Relaxed crystal structures

BaCu2SnS4 (P3121), relaxed in r2SCAN0:
{"group": "P3_121", "cell": {"a": 6.379, "c": 15.799}, "sites": [["Ba", "3a", 0.431, 0, "1/3"], ["Cu", "6c", 0.0699, 0.4253, 0.4219], ["Sn", "3b", 0.2906, 0, "5/6"], ["S", "6c", 0.0518, 0.5448, 0.0482], ["S", "6c", 0.1095, 0.7648, 0.5001]]}

BaAg2GeS4 (P3121), relaxed in r2SCAN:
{"group": "P3_121", "cell": {"a": 6.494, "c": 16.156}, "sites": [["Ba", "3a", 0.4506, 0, "1/3"], ["Ag", "6c", 0.0997, 0.3714, 0.4294], ["Ge", "3b", 0.2786, 0, "5/6"], ["S", "6c", 0.0189, 0.4833, 0.0543], ["S", "6c", 0.0788, 0.7531, 0.4934]]}
